Relaxed point defects in PrNiZn (P-62m)

Each is one defect in a periodic cell, named by the atoms that it adds and removes. Nearby atoms may have rearranged, and its site needn't be the most stable one. Unless it was free, the lattice is the bulk crystal's, which may come from another functional.

One interstitial H atom (HNi6Pr6Zn6), relaxed in r2SCAN with the lattice free:
19
Lattice="3.6297 6.2868 0 3.6297 -6.2868 0 0 0 -7.698" pbc="T T T"
Ni 3.638 -6.256 -7.65
H 3.638 -2.065 -7.65
Pr 2.949 0.108 -7.65
Pr 5.73 2.539 -7.65
Pr 2.234 3.732 -7.65
Ni 3.638 -2.065 -5.853
Zn 4.454 -4.809 -5.711
Zn 0.853 -1.399 -5.711
Zn 5.607 0.014 -5.711
Ni 3.638 2.126 -5.668
Ni 3.638 -6.256 -3.801
Pr 2.157 -3.607 -3.801
Pr 5.714 -2.576 -3.801
Pr 3.043 -0.012 -3.801
Zn 4.454 -4.809 -1.891
Zn 0.853 -1.399 -1.891
Zn 5.607 0.014 -1.891
Ni 3.638 2.126 -1.935
Ni 3.638 -2.065 -1.749
